Relaxed point defects in K2SrCu2Ge2Se6 (C2)

Each is one defect in a periodic cell, named by the atoms that it adds and removes. Nearby atoms may have rearranged, and its site needn't be the most stable one. Unless it was free, the lattice is the bulk crystal's, which may come from another functional.

K in place of one Cu atom (Cu7Ge8K9Se24Sr4, charge -1, atomic moments summing to 0.7 μB), relaxed in r2SCAN:
52
Lattice="0 -12.0879 0 5.9088 -6.044 -8.7153 8.0919 -6.044 8.7349" pbc="T T T"
K 5.891 -10.104 -8.023
Ge 6.018 -6.112 -7.405
Se 7.075 -16.156 -6.872
Se 7.224 -12.452 -6.579
Se 7.278 -7.809 -6.411
K 4.777 -16.082 -4.395
K 8.351 -14.397 -4.287
K 8.099 -10.183 -4.316
K 4.678 -8.229 -4.34
Se 9.434 -20.248 -2.005
Se 5.912 -14.178 -1.961
Se 9.232 -12.169 -1.966
Se 2.269 -12.132 -1.993
Se 5.795 -6.121 -1.963
Se 9.338 -16.362 -1.931
Se 5.796 -10.265 -1.89
Se 2.405 -8.122 -1.95
Se 2.484 -4.167 -1.907
Cu 7.014 -16.226 -1.443
Cu 3.48 -10.162 -1.39
Cu 10.438 -10.199 -1.373
Ge 10.657 -18.277 -1.199
Ge 6.984 -12.199 -1.194
Ge 3.548 -6.184 -1.183
Sr 13.852 -20.206 -0.068
Sr 7.15 -8.132 0.019
Sr 10.398 -14.221 0.062
Sr 3.567 -14.1 0.064
Ge 10.196 -18.209 1.315
Ge 6.991 -12.178 1.254
Ge 3.483 -6.275 1.268
Cu 3.491 -10.177 1.434
Cu 10.613 -10.171 1.453
Cu 6.843 -16.241 1.564
Se 4.702 -8.201 1.908
Se 11.546 -20.158 2.022
Se 7.988 -14.207 1.971
Se 11.817 -12.16 2.017
Se 8.281 -10.317 1.96
Se 4.514 -4.259 1.987
Se 4.753 -12.099 2.055
Se 11.295 -16.291 2.2
Se 7.916 -18.226 2.271
K 5.672 -14.334 4.314
K 5.809 -10.037 4.34
K 9.337 -8.137 4.365
K 9.067 -16.047 4.5
Se 7.079 -12.251 6.334
Cu 8.26 -10.286 6.561
Se 7.046 -8.235 6.847
Se 6.841 -16.439 6.869
Ge 8.137 -6.217 7.584

K in place of one Cu atom (Cu7Ge8K9Se24Sr4, charge -3, atomic moments summing to 0.7 μB), relaxed in r2SCAN:
52
Lattice="0 -12.0879 0 5.9088 -6.044 -8.7153 8.0919 -6.044 8.7349" pbc="T T T"
K 5.808 -10.166 -8.051
Ge 5.992 -6.138 -7.416
Se 7.02 -16.164 -6.912
Se 7.17 -12.482 -6.558
Se 7.235 -7.865 -6.45
K 4.752 -16.076 -4.404
K 8.411 -14.426 -4.325
K 8.074 -10.174 -4.28
K 4.594 -8.279 -4.306
Se 6.003 -6.128 -2.093
Se 9.527 -20.245 -1.986
Se 9.59 -16.394 -2.024
Se 5.996 -14.252 -1.952
Se 2.253 -12.231 -2.004
Se 9.253 -12.197 -1.965
Se 2.43 -4.015 -1.951
Se 2.336 -8.328 -1.875
Se 5.824 -10.264 -1.827
Cu 7.254 -16.272 -1.619
Cu 3.5 -10.299 -1.407
Cu 10.441 -10.223 -1.364
Ge 3.56 -6.198 -1.376
Ge 10.931 -18.327 -1.17
Ge 7.002 -12.229 -1.206
Sr 13.748 -20.142 -0.113
Sr 3.585 -14.153 0.047
Sr 10.364 -14.293 0.064
Sr 7.239 -7.955 0.068
Ge 6.969 -12.207 1.237
Ge 3.421 -6.301 1.152
Ge 9.939 -18.244 1.296
Cu 3.44 -10.186 1.377
Cu 10.612 -10.21 1.457
Cu 6.76 -16.295 1.756
Se 7.949 -14.253 1.95
Se 8.268 -10.328 1.888
Se 4.671 -8.23 1.856
Se 11.469 -20.179 2.022
Se 11.791 -12.214 2.013
Se 4.72 -12.106 2.02
Se 4.41 -4.271 2.024
Se 11.186 -16.357 2.199
Se 7.73 -18.256 2.61
K 5.877 -10.015 4.237
K 5.626 -14.36 4.285
K 9.329 -8.189 4.371
K 9.038 -16.035 4.537
Se 7.233 -12.304 6.014
Cu 8.222 -10.286 6.508
Se 6.839 -16.473 6.889
Se 6.972 -8.251 6.864
Ge 8.12 -6.267 7.58

K in place of one Ge atom (Cu8Ge7K9Se24Sr4, charge -1), loosely relaxed in r2SCAN:
52
Lattice="0 -12.0879 0 5.9088 -6.044 -8.7153 8.0919 -6.044 8.7349" pbc="T T T"
Cu 5.918 -10.183 -7.4
Se 6.756 -8.037 -7.098
Se 7.133 -12.153 -6.895
K 8.104 -18.292 -4.673
K 4.715 -16.137 -4.659
K 4.41 -8.092 -4.696
K 8.163 -14.137 -4.512
K 7.93 -10.092 -4.525
Se 5.75 -6.155 -2.173
Se 9.316 -20.218 -2.123
Se 9.303 -16.349 -2.141
Se 9.015 -12.059 -2.085
Se 5.82 -14.234 -2.002
Se 2.444 -8.169 -1.989
Se 2.324 -4.236 -2.007
Cu 6.977 -16.256 -1.674
Se 5.347 -10.408 -1.692
Se 1.829 -12.087 -1.594
Cu 10.399 -10.191 -1.538
Ge 10.49 -18.273 -1.322
Ge 3.498 -6.17 -1.29
Ge 6.811 -12.208 -1.185
Cu 2.925 -10.189 -0.632
Sr 10.341 -14.161 -0.115
Sr 6.93 -8.263 -0.085
Sr 3.407 -14.08 0.033
Ge 10.409 -18.222 1.138
Cu 10.56 -10.217 1.164
Ge 3.534 -6.118 1.183
Ge 7.061 -12.263 1.282
Se 11.976 -12.057 1.403
Cu 6.967 -16.223 1.519
Se 1.572 -10.161 1.696
Cu 3.905 -9.948 1.681
Se 11.65 -16.341 1.821
Se 11.472 -20.203 1.892
Se 8.157 -18.232 1.907
Se 8.284 -10.311 1.889
Se 4.631 -4.138 1.908
Se 8.162 -14.24 2.047
Se 4.865 -7.856 2.145
Se 4.864 -12.116 2.174
K 5.997 -9.996 4.406
K 9.243 -16.303 4.514
K 5.92 -14.469 4.453
K 9.253 -8.09 4.497
Se 6.85 -12.239 6.672
Se 6.782 -16.544 6.886
Se 6.955 -8.253 6.947
Cu 8.1 -10.287 7.296
Ge 7.759 -6.388 8.279
Sr 8.063 -14.388 8.693

K in place of one Ge atom (Cu8Ge7K9Se24Sr4, charge -3), loosely relaxed in r2SCAN:
52
Lattice="0 -12.0879 0 5.9088 -6.044 -8.7153 8.0919 -6.044 8.7349" pbc="T T T"
Cu 5.969 -10.424 -7.124
Se 7.121 -12.448 -6.803
Se 6.801 -8.339 -6.572
K 7.974 -18.235 -4.638
K 4.319 -7.938 -4.618
K 8.258 -14.263 -4.388
K 7.966 -10.257 -4.384
K 4.303 -15.848 -4.256
Se 2.249 -12.219 -2.349
Se 9.335 -20.225 -2.088
Se 5.66 -6.077 -2.11
Se 9.307 -16.302 -2.035
Se 9.129 -12.123 -1.986
Se 2.338 -8.173 -1.971
Se 5.802 -14.227 -1.835
Se 5.542 -10.362 -1.782
Se 2.183 -4.214 -1.797
Cu 10.498 -10.195 -1.566
Cu 6.988 -16.246 -1.521
Ge 10.473 -18.257 -1.275
Ge 6.883 -12.216 -1.158
Ge 3.384 -6.185 -1.235
Cu 3.146 -10.351 -0.973
Sr 6.931 -8.179 -0.109
Sr 13.829 -20.787 0.063
Sr 3.045 -13.789 0.134
Sr 10.808 -13.804 0.109
Ge 10.392 -18.141 1.168
Se 1.849 -10.615 1.182
Ge 3.5 -6.156 1.221
Ge 7.048 -12.268 1.285
Cu 6.851 -16.147 1.363
Cu 10.382 -10.212 1.466
Cu 4.016 -9.904 1.486
Se 8.103 -18.114 1.838
Se 11.694 -16.288 1.841
Se 12.102 -11.676 1.798
Se 4.521 -4.084 1.816
Se 11.399 -20.14 1.917
Se 8.21 -14.247 1.89
Se 8.107 -10.246 1.924
Se 4.872 -12.155 2.181
Se 4.886 -7.867 2.177
K 9.289 -16.178 4.343
K 5.888 -14.427 4.35
K 9.012 -8.095 4.27
K 5.903 -10.174 4.447
Se 6.847 -16.507 6.529
Se 6.919 -8.259 6.659
Se 6.841 -12.347 6.787
Cu 7.931 -10.294 7.24
Ge 8.154 -6.257 7.794

K in place of one Ge atom (Cu8Ge7K9Se24Sr4, charge -2, atomic moments summing to 0.7 μB), loosely relaxed in r2SCAN:
52
Lattice="0 -12.0879 0 5.9088 -6.044 -8.7153 8.0919 -6.044 8.7349" pbc="T T T"
Cu 5.958 -10.277 -7.242
Se 7.152 -12.284 -6.851
Se 6.859 -8.218 -6.694
K 4.41 -8.075 -4.665
K 8.057 -18.25 -4.642
K 4.514 -16.121 -4.521
K 8.152 -14.247 -4.493
K 7.984 -10.201 -4.442
Se 9.31 -20.209 -2.118
Se 9.284 -16.318 -2.069
Se 5.724 -6.114 -2.131
Se 2.039 -12.131 -1.957
Se 9.059 -12.117 -2.034
Se 2.426 -8.141 -2.037
Se 5.772 -14.218 -1.931
Se 2.262 -4.214 -1.923
Se 5.463 -10.357 -1.722
Cu 6.956 -16.222 -1.582
Cu 10.403 -10.199 -1.528
Ge 10.475 -18.265 -1.307
Ge 3.457 -6.159 -1.276
Ge 6.831 -12.213 -1.172
Cu 3.033 -10.254 -0.834
Sr 10.523 -14.101 -0.053
Sr 6.953 -8.217 -0.075
Sr 3.202 -13.994 0.107
Ge 10.42 -18.216 1.15
Ge 3.532 -6.154 1.188
Ge 7.05 -12.263 1.285
Cu 10.476 -10.246 1.278
Se 1.612 -10.351 1.399
Cu 6.941 -16.228 1.46
Se 11.967 -11.998 1.544
Cu 3.907 -9.978 1.538
Se 11.686 -16.357 1.843
Se 4.617 -4.147 1.85
Se 11.466 -20.218 1.865
Se 8.16 -18.214 1.907
Se 8.201 -10.282 1.923
Se 8.16 -14.253 1.983
Se 4.846 -7.913 2.141
Se 4.858 -12.131 2.181
K 9.248 -16.244 4.43
K 5.881 -14.433 4.394
K 5.948 -9.989 4.436
K 9.209 -8.113 4.43
Se 6.828 -12.212 6.674
Se 6.793 -16.447 6.755
Se 6.998 -8.164 6.851
Cu 8.015 -10.226 7.31
Ge 7.915 -6.154 8.148
Sr 8.053 -14.385 8.65

K in place of one Se atom (Cu8Ge8K9Se23Sr4, charge +1), relaxed in r2SCAN:
52
Lattice="0 -12.0879 0 5.9088 -6.044 -8.7153 8.0919 -6.044 8.7349" pbc="T T T"
Ge 5.99 -6.126 -7.547
Cu 5.96 -10.163 -7.33
Se 7.263 -16.309 -6.813
Se 7.236 -12.088 -6.809
Se 7.094 -8.132 -6.783
K 8.244 -18.279 -4.397
K 4.697 -15.997 -4.404
K 8.263 -14.072 -4.361
K 4.655 -8.332 -4.388
K 8.301 -10.239 -4.339
Se 9.54 -20.233 -2.069
Se 2.314 -12.261 -2.134
Se 5.845 -6.157 -2.085
Se 9.406 -16.304 -2.045
Se 6.008 -14.216 -2.01
Se 5.94 -10.366 -2.008
Se 2.389 -4.294 -2.023
Se 9.306 -12.156 -1.873
Cu 3.644 -10.402 -1.651
Se 2.501 -8.273 -1.704
Cu 7.075 -16.266 -1.542
Cu 10.565 -10.217 -1.398
Ge 10.6 -18.228 -1.279
Ge 3.613 -6.161 -1.238
Ge 7.049 -12.27 -1.018
Sr 3.604 -14.237 -0.121
Sr 7.092 -8.27 -0.053
Sr 13.904 -20.182 0.045
Sr 10.555 -14.201 0.046
Cu 2.99 -9.167 0.507
Ge 10.506 -18.28 1.171
Ge 3.61 -6.056 1.208
Cu 7.109 -16.201 1.442
Cu 10.425 -10.342 1.366
Ge 6.667 -12.322 1.464
Se 11.485 -20.329 1.869
Se 8.25 -18.215 1.904
Se 11.752 -16.406 1.937
Se 8.131 -10.396 1.916
Se 4.605 -8.106 1.89
Se 4.791 -4.133 1.948
Se 8.192 -14.189 1.952
Se 11.858 -12.139 2.025
K 9.342 -16.181 4.31
K 5.935 -9.965 4.299
K 9.246 -8.299 4.26
K 6.085 -14.351 4.385
Se 6.937 -12.11 6.653
Se 6.984 -16.33 6.785
Se 7.069 -8.153 6.797
Cu 8.187 -10.177 7.276
Ge 8.181 -18.254 7.459

K in place of one Se atom (Cu8Ge8K9Se23Sr4, charge +3), relaxed in r2SCAN:
52
Lattice="0 -12.0879 0 5.9088 -6.044 -8.7153 8.0919 -6.044 8.7349" pbc="T T T"
Ge 5.925 -6.09 -7.484
Cu 5.925 -10.12 -7.327
Se 7.21 -12.037 -6.847
Se 7.171 -16.278 -6.749
Se 6.991 -8.088 -6.682
K 8.194 -18.276 -4.352
K 4.665 -16.068 -4.402
K 8.099 -14.096 -4.388
K 8.285 -10.216 -4.363
K 4.545 -8.29 -4.363
Se 2.256 -4.538 -2.217
Se 5.809 -6.167 -2.078
Se 9.456 -20.263 -1.996
Se 9.336 -16.319 -1.996
Se 2.325 -12.265 -2.007
Se 5.929 -10.333 -1.953
Se 9.324 -12.221 -1.885
Se 5.874 -14.273 -1.85
Cu 3.646 -10.408 -1.587
Se 2.482 -8.342 -1.645
Cu 7.026 -16.294 -1.455
Cu 10.543 -10.227 -1.431
Ge 10.535 -18.253 -1.254
Ge 7.01 -12.293 -1.29
Ge 3.578 -6.228 -1.244
Sr 3.206 -14.56 -0.191
Sr 13.859 -20.167 0.03
Sr 10.641 -14.309 0.021
Sr 7.016 -8.162 0.007
Cu 2.938 -9.188 0.589
Ge 7.457 -12.265 1.12
Ge 10.477 -18.244 1.2
Ge 3.589 -6.043 1.206
Cu 7.072 -16.228 1.358
Cu 10.569 -10.215 1.39
Se 4.772 -4.105 1.925
Se 11.51 -20.239 1.97
Se 8.236 -18.183 1.976
Se 11.729 -16.399 1.993
Se 8.199 -14.242 2.029
Se 11.763 -12.157 2.002
Se 8.246 -10.306 2.001
Se 4.54 -8.088 1.95
K 9.365 -16.23 4.429
K 6.004 -14.43 4.449
K 5.881 -9.811 4.412
K 9.318 -8.204 4.375
Se 6.836 -12.127 6.621
Se 6.949 -16.368 6.803
Se 7.145 -8.188 6.875
Cu 8.145 -10.269 7.352
Ge 8.176 -18.247 7.539

K in place of one Se atom (Cu8Ge8K9Se23Sr4, charge -1), loosely relaxed in r2SCAN:
52
Lattice="0 -12.0879 0 5.9088 -6.044 -8.7153 8.0919 -6.044 8.7349" pbc="T T T"
Se 5.133 -9.319 -7.515
Ge 5.963 -6.7 -7.248
Se 7.095 -16.227 -6.715
Se 7.304 -12.288 -6.718
K 4.622 -16.006 -4.517
K 4.384 -8.362 -4.482
K 8.123 -18.267 -4.447
K 8.324 -14.236 -4.369
K 8.097 -10.235 -4.374
Se 5.707 -6.166 -2.15
Se 9.409 -20.226 -2.124
Se 9.276 -16.32 -2.024
Se 5.825 -14.229 -1.993
Se 2.152 -12.195 -1.972
Se 5.752 -10.346 -1.952
Se 2.328 -8.214 -1.952
Se 9.212 -12.18 -1.946
Se 2.138 -4.353 -1.687
Cu 6.945 -16.281 -1.584
Cu 3.428 -10.26 -1.471
Cu 10.417 -10.192 -1.423
Ge 6.949 -12.267 -1.215
Ge 3.492 -6.265 -1.224
Ge 10.423 -18.24 -1.059
Sr 7.101 -8.2 -0.088
Sr 10.649 -14.253 -0.001
Sr 3.43 -14.158 -0.022
Sr 13.921 -20.278 0.127
Cu 0.975 -4.593 0.379
Ge 7.005 -12.303 1.241
Ge 3.625 -6.31 1.232
Cu 10.51 -10.172 1.381
Ge 10.405 -17.913 1.454
Cu 6.909 -16.266 1.546
Cu 3.484 -10.197 1.578
Se 11.426 -20.132 1.902
Se 8.137 -14.292 1.924
Se 8.186 -10.36 1.905
Se 4.787 -8.235 1.946
Se 4.583 -4.234 1.942
Se 8.026 -18.292 1.995
Se 11.684 -12.133 2.026
Se 4.724 -12.223 2.057
K 9.276 -8.268 4.346
K 9.023 -16.348 4.442
K 5.958 -14.305 4.439
K 5.9 -10.149 4.363
Se 6.826 -7.891 6.393
Se 6.754 -12.115 6.808
Se 6.851 -16.308 6.935
Cu 7.364 -9.895 7.507
Ge 7.985 -6.217 7.695

K in place of one Se atom (Cu8Ge8K9Se23Sr4, charge +2, atomic moments summing to 0.6 μB), relaxed in r2SCAN:
52
Lattice="0 -12.0879 0 5.9088 -6.044 -8.7153 8.0919 -6.044 8.7349" pbc="T T T"
Ge 5.951 -6.116 -7.509
Cu 5.936 -10.135 -7.335
Se 7.194 -16.299 -6.763
Se 7.208 -12.063 -6.841
Se 7.041 -8.11 -6.724
K 8.213 -18.288 -4.363
K 4.687 -16.027 -4.381
K 8.139 -14.08 -4.367
K 4.594 -8.331 -4.362
K 8.262 -10.229 -4.349
Se 2.301 -4.459 -2.151
Se 2.302 -12.273 -2.067
Se 5.824 -6.175 -2.071
Se 9.481 -20.255 -2.018
Se 9.366 -16.322 -2.019
Se 5.927 -10.368 -1.957
Se 5.936 -14.246 -1.894
Se 9.295 -12.188 -1.908
Se 2.487 -8.33 -1.655
Cu 3.639 -10.423 -1.596
Cu 7.046 -16.284 -1.478
Cu 10.536 -10.237 -1.408
Ge 10.564 -18.25 -1.27
Ge 3.591 -6.215 -1.237
Ge 7.036 -12.283 -1.096
Sr 3.372 -14.45 -0.187
Sr 13.866 -20.187 0.036
Sr 10.54 -14.221 0.034
Sr 7.041 -8.233 -0.008
Cu 2.947 -9.191 0.577
Ge 10.481 -18.24 1.18
Ge 3.589 -6.055 1.21
Cu 7.1 -16.186 1.429
Ge 6.945 -12.262 1.398
Cu 10.546 -10.244 1.378
Se 8.233 -18.195 1.932
Se 11.726 -16.377 1.944
Se 8.236 -10.337 1.95
Se 4.555 -8.099 1.941
Se 4.779 -4.13 1.941
Se 11.498 -20.246 1.954
Se 8.194 -14.202 2.038
Se 11.806 -12.145 2.03
K 5.921 -9.902 4.348
K 9.251 -8.247 4.326
K 9.345 -16.211 4.374
K 6.016 -14.405 4.424
Se 6.88 -12.133 6.635
Se 6.949 -16.368 6.801
Se 7.085 -8.195 6.869
Cu 8.159 -10.239 7.34
Ge 8.162 -18.271 7.507

Sr in place of one Cu atom (Cu7Ge8K8Se24Sr5, charge +1), loosely relaxed in r2SCAN:
52
Lattice="0 -12.0879 0 5.9088 -6.044 -8.7153 8.0919 -6.044 8.7349" pbc="T T T"
Sr 5.9 -10.21 -8.113
Ge 5.974 -6.112 -7.428
Se 7.124 -16.272 -6.707
Se 7.227 -12.389 -6.622
Se 7.162 -7.974 -6.591
K 4.711 -16.054 -4.342
K 8.323 -14.317 -4.283
K 8.162 -10.109 -4.322
K 4.685 -8.19 -4.329
Se 5.962 -14.18 -1.96
Se 2.279 -12.157 -1.994
Se 9.24 -12.09 -1.98
Se 5.769 -10.305 -1.956
Se 2.381 -8.129 -1.97
Se 5.771 -6.098 -1.986
Se 9.441 -20.22 -1.948
Se 9.317 -16.305 -1.907
Se 2.366 -4.204 -1.84
Cu 6.997 -16.234 -1.386
Cu 3.465 -10.168 -1.419
Cu 10.488 -10.166 -1.333
Ge 10.466 -18.225 -1.179
Ge 6.997 -12.181 -1.191
Ge 3.538 -6.213 -1.187
Sr 13.98 -20.435 0.013
Sr 7.031 -8.222 -0.027
Sr 3.648 -14.099 0.053
Sr 10.347 -14.097 0.061
Ge 10.373 -18.217 1.267
Ge 6.986 -12.171 1.268
Ge 3.532 -6.255 1.26
Cu 6.916 -16.213 1.446
Cu 3.51 -10.177 1.445
Cu 10.552 -10.161 1.477
Se 11.571 -20.157 1.979
Se 8.111 -18.203 1.983
Se 8.007 -14.183 2.011
Se 11.795 -12.123 2.031
Se 8.237 -10.298 2.012
Se 4.688 -8.19 1.956
Se 4.61 -4.272 1.982
Se 11.427 -16.265 2.08
Se 4.752 -12.103 2.075
K 9.29 -8.102 4.325
K 9.17 -16.112 4.42
K 5.741 -14.296 4.373
K 5.743 -10.065 4.37
Cu 8.16 -10.304 6.525
Se 6.858 -16.456 6.77
Se 6.867 -12.228 6.803
Se 7.022 -8.247 6.919
Ge 8.15 -18.282 7.563

Sr in place of one Cu atom (Cu7Ge8K8Se24Sr5, charge -1), loosely relaxed in r2SCAN:
52
Lattice="0 -12.0879 0 5.9088 -6.044 -8.7153 8.0919 -6.044 8.7349" pbc="T T T"
Sr 6.076 -14.677 -8.451
Sr 5.875 -10.269 -8.379
Ge 5.977 -17.942 -7.376
Se 6.997 -7.981 -6.762
Se 7.274 -12.301 -6.641
Se 7.328 -16.315 -6.109
K 8.138 -9.987 -4.415
K 4.696 -8.188 -4.356
K 4.712 -16.028 -4.243
K 8.422 -14.11 -4.175
Se 9.273 -20.061 -2.071
Se 9.268 -11.958 -1.968
Se 5.839 -6.135 -1.972
Se 5.977 -14.178 -1.923
Se 1.961 -12.11 -1.903
Se 5.722 -10.314 -1.942
Se 2.42 -8.18 -1.887
Se 2.347 -4.33 -1.909
Se 9.362 -16.219 -1.793
Cu 10.437 -9.954 -1.501
Cu 7.033 -16.245 -1.389
Cu 3.399 -10.291 -1.41
Ge 10.477 -18.225 -1.184
Ge 7.016 -12.158 -1.196
Ge 3.599 -6.243 -1.189
Sr 3.464 -14.029 -0.08
Sr 10.702 -13.939 -0.049
Sr 7.05 -8.253 0.01
Ge 7.034 -12.204 1.245
Ge 10.396 -18.219 1.264
Ge 3.589 -6.216 1.256
Cu 6.977 -16.198 1.404
Cu 3.56 -10.129 1.622
Cu 10.517 -10.141 1.595
Se 8.153 -14.194 1.878
Se 4.647 -4.18 1.868
Se 11.578 -20.154 2.022
Se 8.137 -18.202 1.996
Se 11.482 -16.262 2.033
Se 4.762 -12.17 1.957
Se 4.76 -8.116 2.037
Se 8.187 -10.304 2.065
Se 11.768 -12.052 2.23
K 5.751 -14.291 4.283
K 9.17 -16.086 4.43
K 5.556 -10.267 4.367
K 9.258 -8.1 4.383
Cu 8.188 -10.757 6.223
Se 7.077 -8.722 6.602
Se 6.824 -16.091 6.749
Se 6.867 -12.54 6.887
Ge 7.653 -6.173 7.595

Sr in place of one Cu atom (Cu7Ge8K8Se24Sr5, charge -3), loosely relaxed in r2SCAN:
52
Lattice="0 -12.0879 0 5.9088 -6.044 -8.7153 8.0919 -6.044 8.7349" pbc="T T T"
Sr 6.212 -10.541 -8.053
Ge 5.568 -6.278 -7.443
Se 6.988 -16.502 -6.622
Se 7.063 -8.116 -6.62
Se 6.799 -12.498 -5.918
K 4.766 -8.28 -4.361
K 4.707 -15.785 -4.321
K 8.256 -10.096 -4.309
K 8.334 -14.502 -4.19
Se 2.673 -12.199 -2.65
Se 6.122 -6.037 -2.54
Se 2.509 -8.128 -2.031
Se 9.478 -20.229 -1.89
Se 9.347 -12.11 -1.92
Se 5.948 -10.24 -1.917
Se 2.383 -4.207 -1.888
Se 9.579 -16.207 -1.779
Se 6.045 -14.247 -1.773
Cu 3.575 -10.208 -1.781
Cu 7.215 -16.305 -1.535
Cu 10.671 -10.168 -1.381
Ge 10.585 -18.25 -1.176
Ge 7.073 -12.186 -1.178
Ge 3.866 -6.17 -1.217
Sr 3.405 -13.967 -0.073
Sr 6.788 -7.888 -0.107
Sr 0.272 -8.388 0.109
Sr 10.742 -13.868 0.189
Ge 10.442 -18.228 1.242
Ge 6.969 -12.147 1.254
Ge 3.049 -6.251 1.28
Cu 6.844 -16.165 1.415
Cu 3.376 -10.232 1.564
Cu 10.377 -10.22 1.627
Se 11.543 -20.259 1.828
Se 8.06 -14.151 1.935
Se 8.017 -10.115 1.869
Se 4.516 -4.247 1.891
Se 8.161 -18.117 1.958
Se 11.562 -16.283 1.973
Se 4.453 -8.157 1.959
Se 4.721 -12.161 2.056
Se 11.39 -12.072 2.656
K 9.3 -8.201 4.217
K 5.756 -10.054 4.304
K 9.273 -15.996 4.352
K 5.791 -14.403 4.362
Cu 8.127 -10.207 6.558
Se 7.054 -8.143 6.634
Se 7.08 -16.414 6.806
Se 6.993 -12.264 6.84
Ge 8.567 -18.354 7.473

Sr in place of one Cu atom (Cu7Ge8K8Se24Sr5, charge -2, atomic moments summing to 0.7 μB), loosely relaxed in r2SCAN:
52
Lattice="0 -12.0879 0 5.9088 -6.044 -8.7153 8.0919 -6.044 8.7349" pbc="T T T"
Sr 6.049 -10.41 -8.145
Ge 5.974 -6.097 -7.529
Se 7.116 -8.031 -6.708
Se 7.196 -16.38 -6.554
Se 6.782 -12.346 -5.982
K 4.747 -15.949 -4.403
K 4.719 -8.283 -4.445
K 8.173 -10.026 -4.287
K 8.386 -14.315 -4.208
Se 6.132 -6.125 -2.606
Se 2.327 -12.102 -1.963
Se 9.328 -12.071 -1.953
Se 2.535 -8.075 -2.045
Se 2.489 -4.249 -1.986
Se 9.354 -20.192 -1.899
Se 9.522 -16.29 -1.922
Se 6.052 -14.249 -1.876
Se 5.84 -10.295 -1.916
Cu 7.167 -16.329 -1.666
Cu 3.52 -10.121 -1.449
Cu 10.53 -10.095 -1.376
Ge 10.542 -18.279 -1.187
Ge 7.062 -12.193 -1.192
Ge 3.957 -6.186 -1.243
Sr 6.76 -7.957 -0.098
Sr 3.602 -14.16 -0.008
Sr 10.505 -14.095 0.04
Sr 0.358 -8.264 0.189
Ge 10.394 -18.245 1.249
Ge 7.017 -12.163 1.252
Ge 3.064 -6.217 1.257
Cu 6.843 -16.213 1.512
Cu 3.551 -10.151 1.506
Cu 10.504 -10.193 1.45
Se 11.559 -20.208 1.917
Se 8.176 -10.195 1.9
Se 8.125 -18.189 1.997
Se 11.459 -16.289 2.029
Se 8.052 -14.185 1.982
Se 4.77 -12.136 2.02
Se 11.792 -12.113 2.05
Se 4.525 -8.077 2.015
Se 4.514 -4.275 1.989
K 5.674 -14.339 4.336
K 5.801 -10.056 4.288
K 9.35 -8.106 4.404
K 9.207 -16.052 4.474
Cu 8.283 -10.565 6.434
Se 6.939 -12.429 6.824
Se 6.926 -16.084 6.897
Se 7.091 -8.552 6.902
Ge 8.049 -6.154 7.412

Sr in place of one Ge atom (Cu8Ge7K8Se24Sr5, charge -2), relaxed in r2SCAN:
52
Lattice="0 -12.0879 0 5.9088 -6.044 -8.7153 8.0919 -6.044 8.7349" pbc="T T T"
Cu 6.014 -10.194 -7.174
Sr 5.701 -6.099 -7.173
Se 7.2 -12.207 -6.768
Se 7.163 -15.882 -6.477
Se 7.264 -8.356 -6.488
K 8.416 -10.28 -4.353
K 4.617 -15.954 -4.289
K 4.782 -8.4 -4.333
K 8.332 -14.113 -4.218
Se 2.427 -12.204 -2.522
Se 5.743 -6.098 -2.106
Se 9.419 -20.228 -2.009
Se 5.934 -10.299 -1.999
Se 2.463 -8.232 -1.956
Se 2.261 -4.297 -1.957
Se 5.938 -14.19 -1.904
Se 9.32 -16.307 -1.832
Se 9.354 -12.141 -1.811
Cu 3.583 -10.301 -1.704
Cu 10.628 -10.141 -1.528
Cu 6.99 -16.27 -1.416
Ge 3.511 -6.207 -1.259
Ge 10.532 -18.266 -1.235
Ge 7.044 -12.214 -1.173
Sr 3.285 -14.123 -0.084
Sr 6.996 -8.1 -0.067
Sr 0.045 -8.222 -0.026
Sr 10.546 -14.186 0.19
Ge 10.537 -18.343 1.203
Ge 6.851 -12.19 1.245
Ge 3.529 -6.148 1.189
Cu 7.028 -16.311 1.33
Cu 10.309 -10.379 1.738
Cu 3.523 -9.99 1.679
Se 4.72 -4.179 1.748
Se 11.515 -20.428 1.838
Se 11.79 -16.454 1.931
Se 7.943 -14.204 1.906
Se 4.573 -12.093 1.929
Se 8.282 -18.21 1.969
Se 7.94 -10.226 1.963
Se 4.766 -7.988 2.035
Se 11.123 -12.366 2.645
K 9.334 -15.962 4.22
K 5.702 -14.23 4.267
K 9.168 -8.312 4.292
K 5.663 -10.092 4.415
Se 6.997 -16.291 6.537
Se 6.861 -12.157 6.686
Se 6.974 -8.098 6.71
Cu 8.032 -10.139 7.231
Ge 8.352 -18.205 7.365

Sr in place of one Ge atom (Cu8Ge7K8Se24Sr5, charge -1, atomic moments summing to 0.7 μB), relaxed in r2SCAN:
52
Lattice="0 -12.0879 0 5.9088 -6.044 -8.7153 8.0919 -6.044 8.7349" pbc="T T T"
Cu 5.863 -10.469 -7.389
Sr 6.383 -18.139 -6.813
Se 7.198 -12.322 -6.792
Se 7.221 -8.743 -6.752
Se 7.246 -15.481 -6.494
K 4.682 -8.459 -4.403
K 4.585 -15.852 -4.318
K 8.381 -10.295 -4.3
K 8.554 -14.028 -4.079
Se 2.238 -12.206 -2.199
Se 5.747 -6.116 -2.166
Se 9.369 -20.117 -2.117
Se 5.992 -14.183 -1.969
Se 5.855 -10.319 -1.992
Se 2.424 -8.233 -1.991
Se 2.249 -4.321 -2.015
Se 9.317 -16.218 -1.785
Se 9.327 -12.039 -1.685
Cu 3.516 -10.306 -1.639
Cu 10.538 -9.998 -1.463
Cu 6.976 -16.29 -1.449
Ge 10.487 -18.202 -1.255
Ge 3.504 -6.22 -1.33
Ge 7.008 -12.2 -1.143
Sr 3.448 -14.244 -0.158
Sr 7.028 -8.149 -0.112
Sr 10.688 -14.086 0.231
Ge 3.565 -6.177 1.128
Ge 10.431 -18.364 1.168
Cu 7.037 -16.235 1.345
Ge 6.835 -12.199 1.278
Cu 10.301 -10.406 1.618
Cu 3.529 -9.981 1.7
Se 11.441 -20.415 1.786
Se 4.735 -4.228 1.806
Se 8.196 -18.217 1.937
Se 8.009 -14.165 1.947
Se 11.692 -16.529 1.966
Se 4.509 -12.108 1.97
Se 7.97 -10.264 1.992
Se 4.814 -7.995 1.999
Se 11.594 -12.188 2.407
K 9.248 -16.132 4.294
K 5.754 -14.232 4.285
K 9.178 -8.235 4.322
K 5.699 -10.088 4.421
Se 6.859 -16.361 6.507
Se 6.832 -12.118 6.699
Se 6.962 -8.108 6.71
Cu 8.039 -10.133 7.263
Ge 8.082 -18.196 7.621
Sr 7.974 -14.331 8.546
